Relaxed surfaces of LaSrCaTaO6 (P21)

Miller indices refer to the conventional cell with roughly a = 5.8 Å, b = 5.9 Å, c = 8.2 Å, beta = 90.1°. A slab's termination, or an adsorbate's site, needn't be the most stable one. Unless it was free, the lattice is the bulk crystal's, which may come from another functional.

A (100) slab (4 Ca, 4 La, 24 O, 4 Sr and 4 Ta atoms), relaxed in r2SCAN:
40
Lattice="5.9292 0 0 0 8.2711 0 0 0 26.7352" pbc="T T F"
O 3.588 2.074 8.091
O 4.098 6.334 8.295
O 0.407 8.047 8.389
Sr 2.818 4.257 8.836
La 2.835 0.148 8.877
Ca 5.671 2.049 8.874
O 0.271 4.45 8.92
Ta 5.807 6.335 9.143
O 1.656 6.543 10.151
O 1.625 1.639 10.443
O 4.498 1.337 10.745
O 5.02 6.534 10.848
O 3.326 3.905 11.214
La 0.317 0.068 11.928
Ta 3.016 2.104 11.866
Ca 3.022 6.141 11.904
Sr 5.788 4.213 11.994
O 2.718 0.126 12.525
O 1.447 2.577 13.004
O 1.24 5.859 13.337
O 4.204 2.398 13.399
O 4.412 5.68 13.731
O 5.682 8.131 14.211
Sr 2.823 4.043 14.742
Ca 0.057 2.116 14.831
La 3.282 8.189 14.807
Ta 0.051 6.153 14.87
O 0.361 4.352 15.521
O 2.055 1.723 15.887
O 1.533 6.92 15.99
O 4.59 6.618 16.292
O 4.62 1.714 16.584
Ta 2.842 1.922 17.592
O 3.236 3.807 17.815
Sr 5.782 4 17.899
Ca 2.707 6.207 17.861
La 5.8 8.108 17.858
O 3.372 0.209 18.346
O 1.133 1.923 18.441
O 0.624 6.182 18.644

A (100) slab (4 Ca, 4 La, 24 O, 4 Sr and 4 Ta atoms), relaxed in r2SCAN:
40
Lattice="5.9292 0 0 0 8.2711 0 0 0 26.8401" pbc="T T F"
O 5.274 6.439 8.158
O 4.762 1.951 8.345
O 2.743 3.921 8.577
Sr 0.168 4.182 8.768
Ca 3.211 6.169 8.944
La 0.159 0.011 9.023
O 2.68 0.209 9.147
Ta 3.094 2.156 9.261
O 1.216 2.287 10.025
O 1.169 5.965 10.427
O 3.827 2.324 10.964
O 4.173 5.896 10.982
O 5.591 8.167 11.342
Ca 5.908 2.11 11.916
Sr 2.635 4.251 11.944
Ta 5.871 6.19 11.903
La 3.189 8.248 12.108
O 0.136 4.348 12.494
O 1.513 6.796 13.097
O 1.735 1.501 13.308
O 4.7 6.748 13.532
O 4.478 1.454 13.743
O 3.101 3.902 14.346
La 0.225 0.002 14.732
Ta 2.906 2.06 14.937
Sr 5.599 3.998 14.896
Ca 2.944 6.139 14.924
O 2.626 0.083 15.498
O 1.209 2.353 15.858
O 0.862 5.925 15.876
O 4.134 2.284 16.413
O 4.181 5.963 16.816
Ta 0.13 6.094 17.579
O 5.645 8.041 17.693
La 3.124 8.239 17.817
Ca 0.247 2.08 17.897
Sr 3.133 4.068 18.072
O 5.708 4.329 18.263
O 1.797 6.299 18.495
O 2.31 1.811 18.682

A (001) slab (4 Ca, 4 La, 24 O, 4 Sr and 4 Ta atoms), relaxed in r2SCAN with the first 18 atoms held:
40
Lattice="5.754 0 0 0 5.9292 0 0 0 30.6934" pbc="T T F"
Ta 4.326 2.966 12.347
Ca 1.431 0.015 12.366
O 0.193 4.028 12.618
O 5.297 1.283 12.709
O 3.771 3.19 14.198
Sr 1.353 2.702 14.382
Sr 4.37 5.667 14.418
O 1.952 0.225 14.602
O 0.426 4.248 16.091
O 5.53 1.064 16.182
Ca 4.292 2.98 16.434
Ta 1.397 0.001 16.453
O 2.481 1.623 17.024
O 3.012 4.823 16.966
O 0.811 5.695 18.416
La 4.236 0.308 18.521
La 1.476 3.273 18.55
O 4.902 2.73 18.655
O 0.51 4.291 7.89
O 5.582 1.112 8.025
Ca 4.376 3.059 8.074
Ta 1.278 0.004 8.415
O 2.585 1.53 8.699
O 2.963 4.763 8.787
La 4.16 0.324 10.217
La 1.525 3.203 10.199
O 0.807 5.742 10.215
O 4.899 2.77 10.352
O 2.725 1.821 11.787
O 3.211 4.563 11.783
O 3.318 4.637 20.138
O 2.671 1.919 20.18
Ta 4.372 2.957 20.633
Ca 1.391 5.916 20.673
O 0.301 3.919 20.826
O 5.228 1.21 20.915
Sr 1.55 2.608 22.509
O 3.918 3.198 22.501
Sr 4.145 5.687 22.545
O 1.898 0.292 22.828

A (010) slab (4 Ca, 4 La, 24 O, 4 Sr and 4 Ta atoms), relaxed in r2SCAN with the first 16 atoms held:
40
Lattice="5.754 0 0 0.0103 8.2711 0 0 0 27.1587" pbc="T T F"
O 0.832 0.119 11.892
Sr 4.391 4.118 11.864
Ta 1.417 2.083 12.128
Ca 1.451 6.169 12.142
La 4.257 0.014 12.435
O 1.972 3.933 12.351
O 5.551 2.354 13.19
O 5.317 5.826 13.409
O 2.502 1.511 13.749
O 2.731 6.702 13.984
Sr 1.374 4.153 14.828
O 4.932 8.152 14.856
Ca 4.313 2.102 15.106
Ta 4.347 6.188 15.092
O 3.792 4.338 15.316
La 1.507 8.257 15.399
O 2.144 1.842 8.256
O 2.618 6.444 8.342
Sr 1.532 4.115 8.918
O 4.87 8.05 8.905
Ca 4.209 2.012 9.065
O 4.062 4.311 9.201
La 1.443 0.08 9.322
Ta 4.215 6.264 9.358
O 0.253 5.89 10.159
O 0.39 2.451 10.511
O 3.374 6.567 11.006
O 3.081 1.587 11.065
O 0.224 5.972 16.19
O 0.455 2.431 16.28
O 3.207 6.763 16.685
O 3.062 1.694 17.091
O 1.101 0.142 17.935
Ta 1.285 2.174 17.915
Sr 4.289 4.174 17.933
Ca 1.336 6.116 18.177
La 4.456 8.19 18.25
O 1.91 3.915 18.373
O 5.463 2.159 18.955
O 5.005 6.246 19.018

A (102) slab (8 Ca, 8 La, 48 O, 8 Sr and 8 Ta atoms), relaxed in r2SCAN:
80
Lattice="5.9292 0 0 0 14.1803 0 0 0 29.8414" pbc="T T F"
O 2.917 10.335 7.896
O 1.682 6.589 8.692
O 4.604 6.344 8.795
Ca 3.025 4.817 8.9
La 3.216 8.055 9.056
Sr 2.638 1.35 9.186
O 3.422 13.291 9.199
Ta 2.87 11.508 9.283
O 0.295 0.889 9.484
O 1.185 3.541 9.514
O 4.205 3.058 9.815
O 1.276 11.361 10.235
La 0.243 6.014 10.394
Ta 5.908 2.463 10.521
O 4.1 10.818 10.481
Sr 5.577 13.157 10.79
Ca 0.006 9.566 10.989
O 2.775 5.573 11.145
O 1.856 8.282 11.106
O 4.585 7.793 11.321
O 1.676 1.796 11.706
O 4.795 1.271 11.891
O 5.703 3.915 11.938
La 3.245 3.628 12.337
Ta 2.956 7.161 12.388
Ca 2.97 0.081 12.557
Sr 2.686 10.705 12.615
O 1.067 13.062 12.858
O 0.208 10.357 13.043
O 4.275 12.51 13.08
O 1.318 6.587 13.296
O 4.037 5.987 13.541
O 3.193 8.622 13.713
La 0.276 1.415 13.841
Ca 0.018 4.876 13.999
Ta 5.899 11.993 14.089
Sr 5.645 8.232 14.225
O 1.79 3.412 14.359
O 2.67 0.827 14.616
O 4.567 3.015 14.644
O 1.602 11.483 15.197
O 5.635 13.671 15.225
O 4.755 11.086 15.483
Sr 2.681 6.266 15.616
Ta 2.934 2.505 15.753
Ca 2.983 9.622 15.842
La 3.241 13.083 16.001
O 0.228 5.876 16.128
O 1.072 8.511 16.301
O 4.282 7.911 16.546
O 1.311 1.988 16.761
O 3.173 4.141 16.798
O 4.032 1.436 16.983
Sr 5.65 3.793 17.227
Ca 0.005 0.236 17.285
Ta 5.92 7.337 17.453
La 0.28 10.87 17.504
O 2.739 10.583 17.904
O 1.83 13.227 17.951
O 4.64 12.702 18.136
O 1.62 6.705 18.521
O 4.82 6.217 18.735
O 5.74 8.925 18.697
Ca 2.971 4.933 18.853
Sr 2.613 1.341 19.051
Ta 2.943 12.035 19.321
O 1.136 3.68 19.361
La 3.207 8.484 19.448
O 4.24 3.137 19.607
O 1.24 11.44 20.027
O 4.15 10.957 20.327
O 3.259 13.609 20.358
O 0.458 1.207 20.643
Ta 5.835 2.991 20.558
Sr 5.602 13.148 20.656
La 0.251 6.443 20.785
Ca 0.061 9.681 20.942
O 1.639 8.154 21.046
O 4.647 7.909 21.149
O 5.881 4.163 21.946

A (112) slab (8 Ca, 8 La, 48 O, 8 Sr and 8 Ta atoms), relaxed in r2SCAN with the first 32 atoms held:
80
Lattice="8.2622 0 0 -0.2406 11.6934 0 0 0 27.0837" pbc="T T F"
O 5.167 0.851 11.588
Sr 5.004 9.665 11.923
O 5.042 5.935 11.968
O 1.239 7.18 12.043
Sr 0.775 9.619 12.019
Ta 3.276 0.744 12.079
Ca 7.404 0.714 12.082
Ta 3.123 6.588 12.124
Ca 7.277 6.604 12.135
La 5.526 3.534 12.213
La 1.313 3.495 12.292
O 1.356 0.833 12.716
O 3.515 2.546 13.053
O 7.708 4.67 13.316
O 3.67 8.068 13.26
O 6.759 10.583 13.422
O 2.756 5.434 13.661
O 6.801 2.099 13.838
O 3.444 11.493 13.832
O 7.064 7.818 14.083
O 0.919 9.626 14.509
Sr 0.997 6.746 14.844
O 1.035 3.016 14.889
Sr 5.03 6.701 14.94
Ta 7.378 3.669 15.045
O 5.494 4.261 14.964
Ca 3.156 9.488 15.002
Ta 7.29 9.518 14.999
La 1.519 0.615 15.133
Ca 3.27 3.685 15.056
La 5.568 0.576 15.213
O 5.37 9.607 15.637
O 3.183 0.07 8.202
O 7.142 2.07 8.246
O 6.802 7.788 8.247
O 3.258 5.812 8.291
O 0.914 3.855 8.763
Sr 1.162 0.877 8.915
Sr 5.279 0.667 9.03
Ca 3.139 3.709 9.125
Ca 3.008 9.775 9.057
O 0.856 8.949 9.207
O 5.329 9.939 9.245
Ta 7.392 3.549 9.34
La 5.178 6.435 9.33
La 1.319 6.505 9.277
Ta 7.158 9.276 9.356
O 5.407 3.828 9.616
O 7.465 5.48 10.023
O 7.641 11.091 10.142
O 3.454 7.665 10.452
O 2.663 1.94 10.621
O 7.645 2.708 11.004
O 2.552 5.015 10.952
O 6.898 8.454 10.995
O 2.808 10.753 11.183
O 7.529 11.281 16.042
O 2.915 7.556 16.106
O 3.632 1.783 16.197
O 7.957 5.133 16.155
O 6.969 2.419 16.536
O 7.67 8.48 16.721
O 2.545 10.843 16.849
O 3.119 4.941 17.269
O 5.179 6.747 17.729
O 5.193 0.083 17.794
Ta 3.399 0.927 17.842
Ta 3.183 6.826 17.785
O 1.455 1.144 17.948
Sr 5.354 3.862 17.937
Sr 1.071 3.695 18.003
Ca 7.46 6.341 18.049
La 5.519 9.391 17.997
Ca 7.488 0.674 18.098
La 1.083 9.434 18.102
O 1.367 6.897 18.411
O 3.424 8.546 18.732
O 7.364 4.39 18.942
O 3.799 2.265 19.01
O 7.439 10.26 18.972
